Relaxed surfaces of Cd3Li2O4 (R-3m)

Miller indices refer to the conventional cell with roughly a = 3.3 Å, c = 32.0 Å. A slab's termination, or an adsorbate's site, needn't be the most stable one. Unless it was free, the lattice is the bulk crystal's, which may come from another functional.

A (10-17) slab (24 Cd, 16 Li and 32 O atoms), relaxed in r2SCAN with the first 26 atoms held:
72
Lattice="3.3048 0 0 -1.6524 12.7502 0 0 0 32.9773" pbc="T T F"
O 0 3.165 12.927
Cd 1.652 4.829 13.024
O 0 6.528 13.099
Li 1.652 7.54 13.597
Li 1.652 9.707 14.504
O 0 10.719 15.002
Cd 1.652 12.418 15.077
O 1.652 1.332 15.174
Cd 0 2.998 15.27
O 1.652 4.664 15.365
Cd 0 6.328 15.462
O 1.652 8.027 15.537
Li 0 9.039 16.035
Li 0 11.206 16.942
O 1.652 12.218 17.44
Cd 1.652 1.167 17.515
O 0 2.831 17.612
Cd 1.652 4.497 17.708
O 0 6.163 17.803
Cd 1.652 7.827 17.9
O 0 9.526 17.975
Li 1.652 10.538 18.473
Li 1.652 12.705 19.38
O 1.652 0.967 19.878
Cd 0 2.666 19.953
O 1.652 4.33 20.05
Li 0 5.277 7.273
O 1.652 6.267 7.711
Cd 0 7.946 7.793
O 1.652 9.596 7.85
O 0 0.155 8.024
Cd 0 11.25 7.953
Cd 1.652 1.819 8.136
O 0 3.496 8.227
Li 1.652 4.526 8.736
Li 1.652 6.711 9.642
O 0 7.723 10.14
Cd 1.652 9.425 10.201
O 0 11.087 10.292
Cd 0 0 10.377
O 1.652 1.663 10.483
Cd 0 3.321 10.593
O 1.652 5.025 10.663
Li 0 6.04 11.163
Li 0 8.212 12.068
O 1.652 9.223 12.565
Cd 0 10.922 12.637
O 1.652 12.584 12.731
Cd 1.652 1.495 12.829
Cd 0 6 20.148
O 1.652 7.661 20.246
Cd 0 9.324 20.34
O 1.652 11.022 20.412
Li 0 12.034 20.909
Li 1.652 1.455 21.814
O 0 2.47 22.314
Cd 1.652 4.175 22.384
O 0 5.832 22.494
Cd 1.652 7.495 22.6
O 0 9.159 22.685
Cd 1.652 10.82 22.776
O 0 12.522 22.837
Li 0 0.784 23.335
Li 0 2.969 24.241
O 1.652 3.999 24.75
Cd 0 5.677 24.842
O 1.652 7.34 24.953
Cd 0 8.996 25.024
O 1.652 10.65 25.127
Cd 0 12.3 25.185
O 0 1.228 25.267
Li 1.652 2.219 25.704
